Relaxed structures from a DFT study of P on W's site at the 1/2⟨111⟩ edge dislocation in W (Im-3m)

They can include metastable forms and reference structures, such as a clean host or a free molecule. Learned potentials proposed many of the starting structures, and made any amorphous part.

The defect in the dipole's cell (PW608), relaxed in PBEsol with the first 430 atoms held:
609
Lattice="39.8148 0 0 0.4843 31.2347 -2.5757 0 0 7.7272" pbc="T T T"
W 0.711 15.689 -1.291
W 3.355 15.82 -1.294
W 16.659 15.759 -1.286
W 6.01 15.929 -1.294
W 14.012 15.882 -1.284
W 8.679 15.984 -1.291
W 11.351 15.967 -1.287
W 27.293 19.743 -1.307
W 29.903 19.706 -1.28
W 32.508 19.807 -1.268
W 24.691 19.888 -1.308
W 22.074 20.048 -1.298
W 35.114 19.969 -1.275
W 37.748 20.111 -1.284
W 0.592 20.234 -1.29
W 19.429 20.182 -1.291
W 3.272 20.339 -1.292
W 16.762 20.297 -1.286
W 5.967 20.417 -1.292
W 11.377 20.444 -1.288
W 14.076 20.389 -1.286
W 8.672 20.455 -1.29
W 28.317 24.322 -1.302
W 25.301 24.433 -1.316
W 34.634 24.493 -1.264
W 22.467 24.559 -1.307
W 37.432 24.606 -1.277
W 0.388 24.712 -1.285
W 19.688 24.675 -1.297
W 3.152 24.807 -1.289
W 16.925 24.777 -1.291
W 5.909 24.88 -1.291
W 8.663 24.918 -1.29
W 11.415 24.911 -1.289
W 14.168 24.861 -1.289
W 28.538 28.661 -1.29
W 31.413 28.692 -1.287
W 25.661 28.755 -1.287
W 34.294 28.822 -1.287
W 22.781 28.905 -1.29
W 19.92 29.047 -1.291
W 37.164 28.962 -1.287
W 40.011 29.091 -1.287
W 3.028 29.21 -1.289
W 17.08 29.177 -1.29
W 5.849 29.31 -1.29
W 14.257 29.289 -1.29
W 8.653 29.368 -1.291
W 11.45 29.361 -1.29
W 31.744 24.36 -1.244
W 5.374 9.097 -0.057
W 7.901 9.272 -0.063
W 26.541 22.045 -0.076
W 0.574 0.068 -0.001
W 17.627 0.074 -0.002
W 3.426 0.197 -0.001
W 14.772 0.211 -0.003
W 6.273 0.311 -0.003
W 11.928 0.324 0
W 9.102 0.365 -0.002
W 37.372 4.295 -0.003
W 0.37 4.408 -0.006
W 3.21 4.536 -0.01
W 14.991 4.553 0.006
W 6.105 4.687 -0.01
W 12.079 4.715 -0.001
W 9.093 4.819 0
W 37.193 8.722 -0.002
W 39.901 8.827 -0.008
W 2.76 8.949 -0.023
W 10.375 9.293 0.041
W 37.052 13.234 0.002
W 39.701 13.363 0
W 2.523 13.502 -0.004
W 5.157 13.643 -0.005
W 7.801 13.742 -0.004
W 13.098 13.666 0.002
W 10.452 13.753 0
W 31.679 17.526 0.002
W 34.318 17.644 0.003
W 36.952 17.787 0.001
W 18.472 17.949 0.001
W 39.592 17.923 -0.003
W 2.43 18.047 -0.005
W 5.097 18.148 -0.005
W 15.82 18.071 0.002
W 7.779 18.21 -0.003
W 10.468 18.217 0
W 13.151 18.166 0.002
W 29.042 21.943 -0.008
W 23.981 22.227 -0.038
W 34.084 22.199 0.041
W 36.724 22.337 0.015
W 21.334 22.366 -0.014
W 18.644 22.481 -0.005
W 39.41 22.452 0.003
W 2.308 22.552 -0.002
W 5.031 22.632 -0.004
W 15.933 22.578 -0.001
W 7.758 22.681 -0.003
W 10.486 22.687 -0.001
W 13.212 22.651 0
W 27.516 26.477 0.012
W 30.499 26.459 -0.01
W 24.566 26.638 -0.007
W 33.462 26.607 0.008
W 21.699 26.785 -0.009
W 36.336 26.751 0.008
W 18.875 26.91 -0.005
W 39.164 26.873 0.003
W 2.158 26.983 0
W 16.072 27.02 -0.002
W 4.952 27.076 -0.002
W 7.733 27.134 -0.003
W 10.508 27.145 -0.002
W 13.285 27.104 -0.001
W 33.269 30.965 0
W 36.119 31.087 -0.002
W 38.972 31.217 -0.001
W 12.895 9.13 0.063
W 31.534 22.019 0.076
W 7.845 6.914 1.249
W 36.509 2.071 1.286
W 39.346 2.193 1.285
W 2.385 2.325 1.284
W 13.895 2.44 1.286
W 5.261 2.468 1.286
W 8.141 2.579 1.282
W 11.014 2.568 1.288
W 36.365 6.465 1.286
W 39.13 6.564 1.281
W 2.091 6.674 1.271
W 4.908 6.789 1.259
W 14.248 6.765 1.31
W 11.331 6.902 1.325
W 36.219 10.936 1.29
W 38.894 11.047 1.287
W 1.731 11.175 1.279
W 4.355 11.326 1.27
W 14.775 11.3 1.302
W 6.958 11.479 1.267
W 9.565 11.543 1.288
W 12.173 11.461 1.306
W 36.124 15.464 1.291
W 38.766 15.598 1.287
W 1.592 15.734 1.284
W 14.896 15.844 1.292
W 4.239 15.86 1.281
W 12.24 15.945 1.29
W 6.899 15.955 1.283
W 9.57 15.986 1.287
W 28.16 19.714 1.275
W 30.771 19.728 1.302
W 25.556 19.831 1.266
W 33.374 19.86 1.307
W 22.949 19.998 1.275
W 35.988 20.02 1.298
W 20.313 20.139 1.283
W 38.631 20.154 1.289
W 1.483 20.271 1.284
W 17.653 20.261 1.288
W 4.169 20.369 1.283
W 6.868 20.435 1.285
W 12.278 20.431 1.289
W 14.973 20.361 1.29
W 9.574 20.457 1.287
W 29.625 24.324 1.299
W 26.275 24.381 1.25
W 32.724 24.407 1.321
W 23.402 24.52 1.266
W 35.573 24.531 1.308
W 20.612 24.637 1.277
W 38.357 24.643 1.295
W 1.309 24.746 1.289
W 17.845 24.745 1.283
W 4.072 24.835 1.286
W 15.086 24.836 1.286
W 6.828 24.898 1.285
W 9.58 24.921 1.286
W 12.332 24.899 1.287
W 26.622 28.713 1.289
W 29.496 28.659 1.29
W 32.372 28.73 1.287
W 23.739 28.855 1.287
W 35.253 28.87 1.289
W 20.871 29.001 1.285
W 38.115 29.006 1.289
W 1.141 29.131 1.288
W 18.025 29.135 1.285
W 3.97 29.246 1.286
W 6.786 29.336 1.285
W 12.383 29.343 1.285
W 15.196 29.255 1.286
W 9.586 29.374 1.285
W 3.644 8.994 2.544
W 6.228 9.16 2.504
W 8.746 9.3 2.54
W 27.375 21.99 2.507
W 24.843 22.174 2.525
W 18.579 0.028 2.575
W 1.525 0.112 2.575
W 4.377 0.238 2.574
W 15.724 0.166 2.573
W 7.218 0.338 2.571
W 12.874 0.291 2.574
W 10.042 0.362 2.574
W 35.505 4.226 2.575
W 38.308 4.331 2.572
W 1.313 4.449 2.568
W 4.167 4.583 2.566
W 7.089 4.737 2.574
W 13.058 4.661 2.581
W 10.076 4.81 2.566
W 38.098 8.755 2.572
W 0.982 8.865 2.564
W 13.754 9.07 2.625
W 11.222 9.255 2.642
W 37.936 13.276 2.577
W 0.766 13.408 2.574
W 3.401 13.55 2.571
W 13.976 13.623 2.578
W 6.037 13.683 2.571
W 11.336 13.732 2.577
W 8.685 13.758 2.573
W 32.56 17.559 2.578
W 35.196 17.692 2.578
W 37.831 17.834 2.575
W 19.353 17.905 2.576
W 0.66 17.966 2.572
W 16.705 18.033 2.577
W 3.317 18.084 2.57
W 14.043 18.138 2.578
W 5.99 18.174 2.571
W 8.675 18.219 2.573
W 11.364 18.205 2.576
W 29.852 21.943 2.608
W 32.369 22.081 2.645
W 34.953 22.248 2.605
W 22.222 22.323 2.556
W 19.544 22.444 2.569
W 37.614 22.377 2.585
W 0.498 22.487 2.577
W 16.838 22.548 2.574
W 3.215 22.581 2.572
W 14.12 22.63 2.576
W 5.939 22.653 2.572
W 8.667 22.688 2.573
W 11.395 22.68 2.575
W 28.518 26.434 2.583
W 31.505 26.505 2.575
W 25.536 26.583 2.568
W 22.649 26.739 2.566
W 34.427 26.659 2.583
W 37.282 26.793 2.581
W 19.814 26.871 2.57
W 40.102 26.911 2.577
W 3.09 27.016 2.574
W 17.005 26.986 2.572
W 5.88 27.1 2.573
W 8.658 27.144 2.573
W 11.433 27.137 2.574
W 14.212 27.08 2.574
W 34.218 31.004 2.575
W 37.07 31.13 2.574
W 3.022 6.712 3.841
W 5.87 6.835 3.829
W 5.223 11.382 3.842
W 7.826 11.514 3.846
W 26.424 19.783 3.842
W 23.821 19.945 3.847
W 27.263 24.342 3.824
W 24.346 24.479 3.839
W 21.538 24.598 3.849
W 34.625 1.996 3.863
W 37.454 2.111 3.861
W 0.48 2.236 3.86
W 3.342 2.372 3.86
W 14.856 2.39 3.862
W 6.223 2.512 3.862
W 11.973 2.532 3.86
W 9.099 2.584 3.859
W 37.286 6.497 3.86
W 0.238 6.599 3.854
W 8.96 6.919 3.85
W 12.319 6.864 3.899
W 37.113 10.971 3.865
W 39.78 11.088 3.86
W 2.609 11.222 3.852
W 13.041 11.413 3.883
W 10.437 11.53 3.874
W 34.358 15.382 3.868
W 37.005 15.508 3.865
W 39.646 15.643 3.862
W 2.473 15.778 3.858
W 15.778 15.802 3.867
W 5.124 15.897 3.857
W 13.127 15.916 3.867
W 7.788 15.974 3.86
W 10.46 15.981 3.864
W 29.031 19.7 3.86
W 31.639 19.763 3.882
W 34.242 19.916 3.879
W 21.195 20.095 3.856
W 36.866 20.067 3.87
W 18.542 20.222 3.863
W 39.518 20.195 3.863
W 2.377 20.306 3.859
W 15.868 20.331 3.865
W 5.068 20.395 3.859
W 7.77 20.447 3.861
W 13.178 20.412 3.865
W 10.476 20.453 3.863
W 30.748 24.329 3.899
W 33.686 24.453 3.89
W 36.505 24.568 3.879
W 18.767 24.71 3.857
W 39.28 24.678 3.868
W 2.231 24.778 3.863
W 16.005 24.808 3.861
W 4.99 24.859 3.861
W 7.746 24.911 3.861
W 10.498 24.919 3.862
W 13.25 24.882 3.862
W 27.58 28.676 3.862
W 30.454 28.664 3.868
W 24.7 28.804 3.863
W 33.333 28.774 3.864
W 36.209 28.917 3.865
W 21.824 28.954 3.861
W 39.063 29.049 3.864
W 18.971 29.092 3.86
W 2.086 29.171 3.863
W 16.137 29.217 3.861
W 4.91 29.28 3.861
W 13.319 29.319 3.861
W 7.72 29.356 3.861
W 10.518 29.371 3.861
W 16.676 0.12 5.149
W 5.325 0.277 5.149
W 13.822 0.253 5.149
W 8.161 0.356 5.148
W 36.438 4.259 5.149
W 39.246 4.369 5.146
W 2.259 4.491 5.142
W 5.133 4.634 5.141
W 11.078 4.768 5.137
W 39.001 8.79 5.146
W 1.873 8.905 5.135
W 4.513 9.043 5.108
W 7.064 9.223 5.073
W 1.645 13.455 5.149
W 4.278 13.598 5.146
W 6.918 13.717 5.147
W 38.711 17.879 5.149
W 1.544 18.008 5.147
W 4.206 18.118 5.146
W 6.884 18.195 5.147
W 28.222 21.951 5.107
W 25.703 22.115 5.086
W 23.107 22.277 5.124
W 20.442 22.406 5.141
W 17.742 22.515 5.148
W 4.122 22.608 5.147
W 6.848 22.669 5.148
W 29.501 26.424 5.149
W 23.604 26.691 5.143
W 20.755 26.829 5.144
W 17.939 26.949 5.147
W 6.806 27.119 5.148
W 9.583 27.148 5.149
W 15.141 27.052 5.149
W 39.438 0.025 5.15
W 2.475 0.155 5.151
W 10.984 0.347 5.151
W 14.028 4.606 5.156
W 8.095 4.783 5.159
W 12.057 9.2 5.225
W 9.556 9.3 5.156
W 36.167 13.195 5.154
W 38.819 13.319 5.152
W 14.854 13.577 5.154
W 12.218 13.703 5.154
W 9.568 13.762 5.15
W 33.439 17.599 5.154
W 36.074 17.739 5.153
W 17.589 17.992 5.153
W 14.932 18.106 5.154
W 9.572 18.221 5.15
W 12.259 18.189 5.153
W 30.696 21.97 5.212
W 33.223 22.145 5.207
W 35.836 22.293 5.172
W 38.511 22.415 5.157
W 1.403 22.52 5.151
W 15.027 22.606 5.151
W 9.577 22.69 5.15
W 12.304 22.668 5.151
W 26.515 26.529 5.15
W 32.489 26.555 5.159
W 35.384 26.706 5.16
W 38.225 26.834 5.155
W 1.223 26.947 5.152
W 4.022 27.047 5.15
W 12.358 27.123 5.15
W 32.322 30.931 5.152
W 35.168 31.045 5.15
W 38.021 31.173 5.15
W 35.567 2.032 6.438
W 38.399 2.151 6.436
W 1.431 2.28 6.436
W 15.814 2.339 6.439
W 4.301 2.42 6.437
W 12.933 2.49 6.436
W 7.182 2.55 6.436
W 10.057 2.582 6.439
W 38.208 6.53 6.435
W 1.163 6.636 6.426
W 3.961 6.749 6.413
W 6.849 6.882 6.393
W 38.005 11.008 6.439
W 0.849 11.131 6.433
W 3.483 11.273 6.424
W 6.089 11.435 6.417
W 8.694 11.537 6.429
W 35.241 15.422 6.443
W 37.886 15.553 6.44
W 13.293 6.811 6.466
W 10.273 6.922 6.451
W 13.906 11.357 6.457
W 11.304 11.501 6.455
W 19.299 15.621 -1.288
W 26.237 4.122 0.005
W 29.004 4.102 0.001
W 31.786 4.125 0.001
W 23.463 4.204 -0.005
W 34.571 4.196 -0.001
W 20.663 4.3 0.002
W 17.845 4.417 0.005
W 23.568 8.641 0.017
W 26.285 8.575 -0.023
W 29.003 8.553 0
W 31.74 8.573 0.001
W 34.471 8.634 0.002
W 20.857 8.729 0.005
W 18.16 8.838 0.005
W 15.49 8.968 0.027
W 29.016 13.015 -0.001
W 31.709 13.045 0.002
W 23.669 13.125 -0.011
W 26.337 13.052 -0.001
W 34.388 13.123 0.002
W 21.011 13.246 -0.004
W 18.367 13.382 -0.002
W 15.732 13.527 0.002
W 26.378 17.539 -0.005
W 29.027 17.479 -0.002
W 23.743 17.665 -0.004
W 21.111 17.813 -0.001
W 27.61 30.898 -0.001
W 30.435 30.886 0.001
W 24.773 30.992 0.001
W 21.921 31.126 0
W 25.276 1.932 1.289
W 28.076 1.874 1.288
W 30.873 1.889 1.288
W 22.46 2.03 1.29
W 33.684 1.963 1.288
W 19.627 2.155 1.29
W 16.772 2.291 1.288
W 28.099 6.324 1.289
W 30.847 6.333 1.289
W 22.592 6.436 1.289
W 25.347 6.374 1.288
W 33.603 6.384 1.289
W 19.833 6.535 1.292
W 17.061 6.647 1.3
W 25.418 10.82 1.285
W 28.119 10.79 1.286
W 30.823 10.794 1.289
W 33.526 10.846 1.29
W 22.728 10.915 1.283
W 20.056 11.02 1.286
W 17.403 11.148 1.293
W 25.47 15.32 1.282
W 28.135 15.26 1.284
W 30.806 15.267 1.289
W 33.472 15.345 1.292
W 22.819 15.44 1.283
W 20.179 15.574 1.286
W 17.54 15.713 1.29
W 27.156 4.119 2.582
W 29.932 4.104 2.577
W 32.712 4.145 2.576
W 24.386 4.166 2.572
W 21.602 4.266 2.577
W 18.785 4.375 2.58
W 15.948 4.506 2.583
W 24.484 8.614 2.596
W 27.202 8.563 2.555
W 29.926 8.555 2.572
W 32.65 8.59 2.581
W 21.775 8.696 2.576
W 35.38 8.661 2.576
W 19.06 8.8 2.581
W 16.378 8.921 2.593
W 27.226 13.025 2.578
W 29.916 13.018 2.577
W 24.553 13.104 2.567
W 32.603 13.066 2.578
W 21.898 13.204 2.571
W 35.278 13.158 2.579
W 19.246 13.337 2.574
W 16.609 13.478 2.577
W 27.26 17.509 2.571
W 29.912 17.484 2.576
W 24.621 17.619 2.572
W 21.99 17.763 2.573
W 28.553 30.882 2.575
W 31.376 30.905 2.578
W 25.721 30.955 2.576
W 22.872 31.079 2.578
W 20.018 31.218 2.575
W 26.21 1.906 3.865
W 29.005 1.874 3.863
W 31.808 1.907 3.863
W 23.401 1.991 3.865
W 20.573 2.112 3.866
W 17.726 2.244 3.865
W 29.003 6.331 3.866
W 31.762 6.347 3.866
W 23.509 6.403 3.86
W 26.259 6.359 3.869
W 34.522 6.408 3.863
W 20.753 6.5 3.865
W 17.991 6.611 3.874
W 15.194 6.724 3.884
W 26.309 10.798 3.865
W 29.009 10.777 3.864
W 31.72 10.805 3.866
W 23.619 10.892 3.855
W 34.424 10.873 3.866
W 20.944 10.983 3.859
W 18.286 11.101 3.868
W 15.649 11.246 3.875
W 26.356 15.293 3.859
W 29.023 15.251 3.86
W 31.696 15.287 3.865
W 23.701 15.398 3.858
W 21.058 15.528 3.861
W 18.42 15.666 3.864
W 22.687 8.666 5.149
W 28.127 13.026 5.15
W 25.444 13.067 5.147
W 22.776 13.175 5.147
W 20.126 13.292 5.149
W 28.144 17.489 5.148
W 25.499 17.575 5.147
W 22.866 17.715 5.148
W 26.666 30.92 5.15
W 28.088 4.097 5.152
W 30.859 4.111 5.152
W 22.525 4.225 5.152
W 25.312 4.152 5.152
W 33.642 4.168 5.151
W 19.724 4.336 5.155
W 16.898 4.46 5.159
P 25.386 8.581 5.153
W 28.088 8.555 5.152
W 30.821 8.561 5.154
W 33.563 8.61 5.153
W 36.285 8.691 5.152
W 19.969 8.762 5.153
W 17.265 8.878 5.164
W 14.619 9.017 5.187
W 30.814 13.03 5.152
W 33.497 13.092 5.154
W 17.487 13.43 5.152
W 30.795 17.498 5.153
W 20.233 17.858 5.151
W 29.492 30.879 5.152
W 23.823 31.035 5.153
W 20.968 31.17 5.152
W 27.144 1.884 6.44
W 29.941 1.877 6.439
W 32.744 1.933 6.439
W 24.34 1.961 6.439
W 21.52 2.072 6.443
W 18.677 2.198 6.442
W 27.187 6.322 6.444
W 29.933 6.325 6.442
W 24.438 6.4 6.434
W 32.682 6.366 6.439
W 35.443 6.435 6.438
W 21.685 6.476 6.44
W 18.915 6.572 6.446
W 24.525 10.843 6.432
W 27.219 10.804 6.439
W 29.921 10.787 6.441
W 32.624 10.821 6.44
W 21.846 10.938 6.434
W 35.323 10.903 6.442
W 19.173 11.059 6.438
W 16.524 11.195 6.447
W 27.244 15.274 6.435
W 29.916 15.256 6.438
W 32.585 15.312 6.442
W 24.585 15.357 6.433
W 21.94 15.48 6.437
W 16.131 6.685 6.456

The defect in the perfect supercell (PW215), relaxed in PBEsol with the first 40 atoms held:
216
Lattice="21.8559 0 0 10.9279 20.0759 3.8636 0 0 7.7272" pbc="T T T"
W 13.66 0 0
W 14.571 0 2.576
W 14.571 8.923 2.576
W 9.107 13.384 2.576
W 11.839 13.384 2.576
W 14.571 13.384 2.576
W 17.303 13.384 2.576
W 13.66 2.231 3.864
W 13.66 6.692 3.864
W 13.66 11.153 3.864
W 21.856 15.615 3.864
W 24.588 15.615 3.864
W 27.32 15.615 3.864
W 12.749 0 5.152
W 12.749 8.923 5.152
W 10.017 13.384 5.152
W 12.749 13.384 5.152
W 15.481 13.384 5.152
W 18.213 13.384 5.152
W 23.677 17.845 5.152
W 26.409 17.845 5.152
W 11.839 11.153 6.439
W 14.571 11.153 6.439
W 20.035 15.615 6.439
W 22.767 15.615 6.439
W 25.499 15.615 6.439
W 28.231 15.615 6.439
W 13.66 8.923 7.727
W 10.928 13.384 7.727
W 13.66 13.384 7.727
W 16.392 13.384 7.727
W 24.588 17.845 7.727
W 12.749 11.153 9.015
W 15.481 11.153 9.015
W 20.945 15.615 9.015
W 23.677 15.615 9.015
W 26.409 15.615 9.015
W 29.141 15.615 9.015
W 22.767 17.845 10.303
W 25.499 17.845 10.303
W 0 0 0.002
W 2.733 0.012 0.002
W 5.464 0 0.002
W 10.927 0.001 0
W 16.394 0.002 0.001
W 19.127 0.004 0.002
W 1.83 2.243 1.288
W 4.557 2.222 1.295
W 7.286 2.23 1.291
W 10.013 2.234 1.286
W 12.75 2.231 1.288
W 15.483 2.232 1.288
W 18.221 2.234 1.288
W 20.96 2.242 1.287
W 4.556 6.701 1.291
W 7.286 6.69 1.29
W 12.75 6.692 1.288
W 15.483 6.692 1.288
W 18.22 6.69 1.287
W 20.959 6.683 1.286
W 0.917 0.012 2.572
W 3.643 0.003 2.583
W 6.367 0.007 2.578
W 9.104 0.001 2.577
W 11.838 0.001 2.576
W 17.306 0.003 2.577
W 20.04 0.006 2.576
W 3.637 4.461 2.555
W 6.359 4.462 2.575
W 9.101 4.461 2.576
W 11.837 4.461 2.576
W 14.571 4.462 2.576
W 17.308 4.461 2.572
W 20.037 4.462 2.58
W 22.764 4.462 2.599
W 6.367 8.916 2.575
W 9.104 8.921 2.576
W 11.837 8.921 2.575
W 17.305 8.921 2.576
W 20.04 8.918 2.574
W 22.773 8.91 2.567
W 25.498 8.921 2.578
W 20.035 13.384 2.575
W 22.767 13.382 2.575
W 28.23 13.382 2.575
W 2.733 2.244 3.867
W 5.466 2.23 3.866
W 8.194 2.233 3.865
W 10.927 2.232 3.864
W 16.394 2.232 3.864
W 19.128 2.234 3.864
W 21.856 2.229 3.866
W 5.465 6.694 3.862
W 8.193 6.689 3.864
W 10.927 6.691 3.864
W 16.394 6.691 3.863
W 19.127 6.69 3.862
W 21.855 6.694 3.862
W 24.589 6.679 3.861
W 24.587 11.146 3.862
W 8.194 11.151 3.863
W 10.927 11.152 3.864
W 16.392 11.152 3.864
W 19.127 11.152 3.863
W 21.857 11.152 3.864
W 27.318 11.151 3.862
W 10.929 15.616 3.865
W 13.66 15.617 3.864
W 16.391 15.616 3.864
W 19.123 15.616 3.865
W 30.052 15.616 3.864
W 1.823 0.002 5.149
W 4.557 4.462 5.13
W 7.285 4.461 5.148
W 20.954 8.916 5.15
W 23.678 8.921 5.144
W 26.409 13.382 5.15
W 4.548 0.013 5.16
W 7.281 0.005 5.154
W 10.015 0.002 5.151
W 15.483 0.001 5.152
W 18.217 0.003 5.152
W 20.953 0.007 5.153
W 10.013 4.462 5.156
W 12.75 4.461 5.151
W 15.483 4.462 5.152
W 18.22 4.462 5.151
W 20.962 4.462 5.153
W 23.684 4.462 5.171
W 7.28 8.917 5.152
W 10.014 8.92 5.151
W 15.483 8.921 5.152
W 18.217 8.922 5.151
W 26.404 8.911 5.156
W 7.286 13.384 5.151
W 20.946 13.382 5.151
W 23.679 13.384 5.151
W 10.021 17.849 5.155
W 15.48 17.848 5.152
W 18.213 17.849 5.152
W 20.944 17.846 5.151
W 29.143 17.847 5.153
W 12.751 17.852 5.153
W 3.636 2.249 6.447
W 6.363 2.241 6.441
W 9.101 2.233 6.441
W 11.838 2.231 6.44
W 14.571 2.231 6.44
W 17.307 2.235 6.442
W 20.035 2.233 6.438
W 22.765 2.222 6.436
W 3.637 6.682 6.44
W 6.361 6.682 6.44
W 9.1 6.69 6.439
W 11.838 6.691 6.44
W 14.571 6.692 6.439
W 17.308 6.689 6.441
W 20.036 6.693 6.437
W 22.764 6.701 6.432
W 6.372 11.15 6.436
W 25.497 11.148 6.438
W 9.106 11.152 6.438
W 17.304 11.152 6.439
W 20.036 11.15 6.439
W 22.768 11.152 6.439
W 9.107 15.615 6.44
W 11.839 15.617 6.441
W 14.569 15.615 6.44
W 17.302 15.617 6.44
W 8.194 0.003 7.727
P 2.732 4.464 7.726
W 5.447 4.459 7.73
W 8.18 4.461 7.729
W 10.928 4.461 7.727
W 13.66 4.461 7.728
W 16.393 4.462 7.728
W 19.141 4.462 7.726
W 21.875 4.465 7.724
W 5.465 8.923 7.726
W 8.193 8.919 7.726
W 10.927 8.921 7.727
W 16.393 8.922 7.728
W 19.127 8.92 7.728
W 21.857 8.923 7.725
W 24.588 8.911 7.726
W 8.196 13.383 7.727
W 19.125 13.383 7.726
W 21.857 13.383 7.727
W 24.588 13.382 7.727
W 27.32 13.383 7.726
W 10.93 17.848 7.729
W 16.391 17.847 7.727
W 19.122 17.847 7.728
W 21.856 17.846 7.727
W 27.321 17.847 7.727
W 30.055 17.848 7.728
W 13.662 17.853 7.729
W 10.014 6.688 9.013
W 23.686 6.674 9.008
W 20.949 11.149 9.015
W 23.679 11.148 9.013
W 7.284 11.151 9.014
W 10.016 11.152 9.015
W 18.215 11.153 9.015
W 26.408 11.152 9.014
W 10.018 15.617 9.016
W 12.75 15.615 9.017
W 15.481 15.617 9.016
W 18.213 15.615 9.016
W 25.498 13.384 10.302
W 11.841 17.848 10.305
W 17.3 17.85 10.303
W 20.034 17.846 10.303
W 28.232 17.847 10.303
W 30.964 17.848 10.305
W 14.57 17.851 10.305
